Relaxed structures from a DFT study of S substituting for Mo at the (211) twin boundary in C11b MoSi2

They can include metastable forms and reference structures, such as a clean host or a free molecule. Learned potentials proposed many of the starting structures, and made any amorphous part.

A slab (Mo53SSi108), relaxed in r2SCAN with the first 27 atoms held:
162
Lattice="9.3072 3.9741 0 -2.8638 7.9482 0 0 0 37.88" pbc="T T F"
Si 3.594 4.459 16.245
Si -1.418 8.433 16.245
Si 5.742 8.433 16.245
Mo 1.453 3.088 16.674
Mo 3.601 7.062 16.674
Mo 5.749 11.036 16.674
Si 1.408 5.668 17.004
Si 8.568 5.668 17.004
Si 3.556 9.642 17.004
Si 2.414 1.414 18.241
Mo 4.373 2.893 18.238
Si -0.395 4.103 18.222
Si 6.764 4.103 18.222
Si 4.562 5.388 18.241
Mo -0.639 6.867 18.238
Mo 6.521 6.867 18.238
Si 1.752 8.077 18.222
Si 6.71 9.362 18.241
Si 1.387 5.667 19.472
Si 8.547 5.667 19.472
Si 3.535 9.641 19.472
Mo 1.431 3.083 19.799
Mo 3.579 7.056 19.799
Mo 5.727 11.031 19.799
Si 3.576 4.454 20.228
Si -1.435 8.428 20.228
Si 5.724 8.428 20.228
Si 4.788 6.306 6.491
Si 6.949 10.227 6.527
Si 2.828 2.328 6.63
Mo 2.824 4.8 6.978
Mo 4.985 8.783 6.982
Si 0.664 3.506 7.389
Si 7.857 3.455 7.434
Si 2.822 7.465 7.38
Si 0.744 5.984 7.824
Si 2.902 9.949 7.812
Si 7.919 6.026 7.917
Mo 5.787 4.645 8.294
Mo -1.454 4.655 8.298
Mo 0.732 8.609 8.319
Si -1.444 7.256 8.583
Si 3.63 3.253 8.739
Si 5.736 7.193 8.69
Si 1.402 1.786 9.097
Si 3.576 5.761 9.194
Si 5.729 9.737 9.226
Mo 1.422 4.362 9.708
Mo 8.598 4.367 9.717
Mo 3.574 8.329 9.713
Si -0.712 2.97 10.188
Si 6.444 2.958 10.152
Si 1.433 6.928 10.165
Si -0.73 5.529 10.566
Si 6.444 5.509 10.588
Si 1.425 9.476 10.598
Mo 4.304 4.109 11.09
Mo -0.702 8.085 11.093
Mo 6.448 8.083 11.094
Si 2.153 2.706 11.534
Si 4.307 6.681 11.563
Si 6.466 10.662 11.564
Si 0.019 1.281 12.022
Si 2.152 5.249 12.027
Si 4.301 9.223 12.028
Mo 0.004 3.857 12.501
Mo 7.172 3.853 12.488
Mo 2.163 7.823 12.502
Si 5.031 2.457 12.983
Si 0.014 6.437 12.976
Si 7.179 6.432 12.986
Si 5.016 4.996 13.405
Si 0 8.969 13.391
Si 7.162 8.973 13.404
Mo 2.875 3.586 13.906
Mo -2.14 7.562 13.914
Mo 5.026 7.561 13.91
Si 0.733 2.194 14.388
Si 2.88 6.166 14.39
Si 5.029 10.141 14.39
Si 0.7 4.724 14.809
Si 7.86 4.722 14.806
Si 2.846 8.696 14.809
Mo 5.726 3.33 15.3
Mo 0.714 7.305 15.3
Mo 7.875 7.304 15.302
Si 3.619 1.927 15.787
Si -1.392 5.902 15.788
Si 5.768 5.901 15.79
Si 3.602 1.923 20.685
Si -1.409 5.898 20.685
Si 5.751 5.897 20.684
Mo 5.707 3.325 21.182
Mo 0.696 7.299 21.183
Mo 7.855 7.299 21.183
Si 0.679 4.716 21.666
Si 7.839 4.716 21.666
Si 2.827 8.69 21.665
Si 0.713 2.186 22.085
Si 2.861 6.16 22.084
Si 5.008 10.134 22.084
Mo 2.852 3.581 22.563
Mo -2.158 7.556 22.565
Mo 5.001 7.556 22.563
Si 4.993 4.995 23.066
Si -0.02 8.968 23.071
Si 7.14 8.969 23.071
Si 5.009 2.453 23.489
Si -0.002 6.428 23.491
Si 7.158 6.427 23.489
Mo -0.009 3.848 23.989
Mo 7.15 3.848 23.985
Mo 2.139 7.822 23.986
Si -0.013 1.27 24.461
Si 2.136 5.245 24.459
Si 4.284 9.218 24.46
Si 2.134 2.704 24.924
Si 4.284 6.682 24.924
Si 6.43 10.655 24.925
Mo 4.281 4.103 25.372
Mo -0.729 8.079 25.382
Mo 6.43 8.078 25.377
Si -0.728 5.504 25.856
Si 6.433 5.503 25.853
Si 1.424 9.473 25.856
Si -0.727 2.957 26.33
Si 6.436 2.958 26.327
Si 1.425 6.942 26.327
Mo 1.42 4.358 26.792
Mo 8.58 4.357 26.791
Mo 3.569 8.335 26.793
Si 1.4 1.783 27.314
Si 3.563 5.766 27.296
Si 5.707 9.733 27.298
Si 3.576 3.227 27.689
Si -1.459 7.191 27.738
Si 5.718 7.188 27.733
Mo -1.447 4.615 28.17
Mo 5.71 4.616 28.16
Mo 0.682 8.597 28.191
Si 0.709 5.996 28.637
Si 7.86 6.014 28.692
Si 2.845 10.003 28.693
Si 0.714 3.466 29.223
Si 7.898 3.485 29.197
Si 2.885 7.459 29.227
Mo 0.712 0.922 29.607
Mo 2.856 4.897 29.564
Mo 5.007 8.86 29.572
Si 2.91 2.364 29.999
Si -2.157 6.224 30.076
Si 5.014 6.228 30.055
Si -0.029 7.574 30.449
Si 4.948 3.757 30.512
Si 7.077 7.736 30.51
Mo -0.036 5.085 30.897
Mo 7.1 5.064 30.911
Mo 2.066 9.07 30.902
Si 4.11 10.528 31.337
Si 2.003 6.548 31.393
Si -0.322 2.638 31.462
S 2.396 1.257 31.907

A slab (Mo53SSi108), relaxed in r2SCAN with the first 27 atoms held:
162
Lattice="9.3072 3.9741 0 -2.8638 7.9482 0 0 0 37.88" pbc="T T F"
Si 3.594 4.459 16.245
Si -1.418 8.433 16.245
Si 5.742 8.433 16.245
Mo 1.453 3.088 16.674
Mo 3.601 7.062 16.674
Mo 5.749 11.036 16.674
Si 1.408 5.668 17.004
Si 8.568 5.668 17.004
Si 3.556 9.642 17.004
Si 2.414 1.414 18.241
Mo 4.373 2.893 18.238
Si -0.395 4.103 18.222
Si 6.764 4.103 18.222
Si 4.562 5.388 18.241
Mo -0.639 6.867 18.238
Mo 6.521 6.867 18.238
Si 1.752 8.077 18.222
Si 6.71 9.362 18.241
Si 1.387 5.667 19.472
Si 8.547 5.667 19.472
Si 3.535 9.641 19.472
Mo 1.431 3.083 19.799
Mo 3.579 7.056 19.799
Mo 5.727 11.031 19.799
Si 3.576 4.454 20.228
Si -1.435 8.428 20.228
Si 5.724 8.428 20.228
S -2.763 7.938 5.687
Si 6.933 9.904 6.344
Si 4.804 6.269 6.505
Si 2.719 2.282 6.649
Mo 2.804 4.791 6.973
Mo 4.928 8.757 6.987
Si 7.893 3.484 7.307
Si 0.655 3.51 7.392
Si 2.797 7.442 7.391
Si 0.746 5.996 7.822
Si 2.887 9.957 7.811
Si 7.883 6.058 7.952
Mo -1.433 4.681 8.291
Mo 5.789 4.654 8.281
Mo 0.725 8.609 8.337
Si 3.633 3.247 8.723
Si 5.725 7.207 8.704
Si -1.407 7.217 8.765
Si 1.379 1.772 9.046
Si 3.576 5.758 9.186
Si 5.714 9.758 9.178
Mo 1.416 4.366 9.709
Mo 8.603 4.365 9.703
Mo 3.568 8.332 9.717
Si 6.449 2.963 10.138
Si -0.703 2.967 10.199
Si 1.436 6.926 10.168
Si -0.721 5.516 10.595
Si 6.443 5.511 10.582
Si 1.425 9.479 10.601
Mo 4.306 4.11 11.085
Mo -0.701 8.079 11.108
Mo 6.448 8.088 11.089
Si 2.154 2.707 11.526
Si 4.305 6.685 11.559
Si 6.46 10.66 11.56
Si 0.019 1.277 12.019
Si 2.155 5.247 12.029
Si 4.299 9.226 12.021
Mo 0.007 3.854 12.504
Mo 7.173 3.854 12.483
Mo 2.162 7.825 12.506
Si 5.032 2.459 12.981
Si 0.016 6.438 12.979
Si 7.177 6.433 12.981
Si 5.017 4.997 13.401
Si 0.005 8.973 13.406
Si 7.161 8.973 13.405
Mo 2.877 3.587 13.906
Mo -2.14 7.562 13.914
Mo 5.026 7.562 13.909
Si 0.733 2.194 14.387
Si 2.881 6.168 14.39
Si 5.029 10.142 14.388
Si 0.7 4.723 14.811
Si 7.861 4.722 14.804
Si 2.848 8.697 14.809
Mo 5.727 3.331 15.299
Mo 0.714 7.305 15.303
Mo 7.875 7.304 15.301
Si 3.621 1.928 15.791
Si -1.392 5.903 15.789
Si 5.768 5.902 15.789
Si 3.602 1.923 20.686
Si -1.409 5.898 20.686
Si 5.75 5.897 20.686
Mo 5.707 3.325 21.182
Mo 0.696 7.299 21.182
Mo 7.855 7.299 21.182
Si 0.68 4.717 21.666
Si 7.839 4.716 21.666
Si 2.828 8.69 21.666
Si 0.713 2.186 22.085
Si 2.861 6.16 22.085
Si 5.009 10.134 22.085
Mo 2.853 3.581 22.562
Mo -2.159 7.556 22.562
Mo 5.001 7.556 22.562
Si 4.992 4.995 23.071
Si -0.019 8.969 23.072
Si 7.14 8.969 23.071
Si 5.01 2.453 23.489
Si -0.002 6.427 23.489
Si 7.157 6.427 23.489
Mo -0.009 3.848 23.986
Mo 7.151 3.848 23.986
Mo 2.139 7.822 23.986
Si -0.012 1.27 24.459
Si 2.136 5.244 24.459
Si 4.284 9.218 24.459
Si 2.135 2.706 24.926
Si 4.283 6.68 24.926
Si 6.431 10.654 24.926
Mo 4.28 4.104 25.374
Mo -0.731 8.078 25.374
Mo 6.428 8.078 25.374
Si -0.726 5.503 25.855
Si 6.434 5.503 25.855
Si 1.422 9.477 25.855
Si -0.725 2.959 26.327
Si 6.434 2.959 26.327
Si 1.423 6.933 26.327
Mo 1.423 4.359 26.794
Mo 8.583 4.359 26.794
Mo 3.571 8.333 26.794
Si 1.41 1.783 27.301
Si 3.558 5.757 27.301
Si 5.706 9.731 27.301
Si 3.563 3.216 27.733
Si -1.449 7.191 27.733
Si 5.711 7.191 27.733
Mo -1.454 4.616 28.16
Mo 5.706 4.616 28.16
Mo 0.694 8.59 28.16
Si 0.687 6.023 28.677
Si 7.846 6.023 28.677
Si 2.835 9.997 28.677
Si 0.721 3.471 29.203
Si 7.88 3.471 29.203
Si 2.869 7.445 29.203
Mo 0.697 0.912 29.583
Mo 2.845 4.886 29.583
Mo 4.992 8.861 29.583
Si 2.868 2.253 30.056
Si -2.144 6.227 30.056
Si 5.016 6.227 30.056
Si 4.951 3.743 30.5
Si -0.06 7.717 30.5
Si 7.099 7.717 30.5
Mo -0.049 5.077 30.896
Mo 7.111 5.077 30.896
Mo 2.099 9.051 30.896
Si -0.202 2.608 31.382
Si 1.945 6.582 31.382
Si 4.093 10.557 31.382
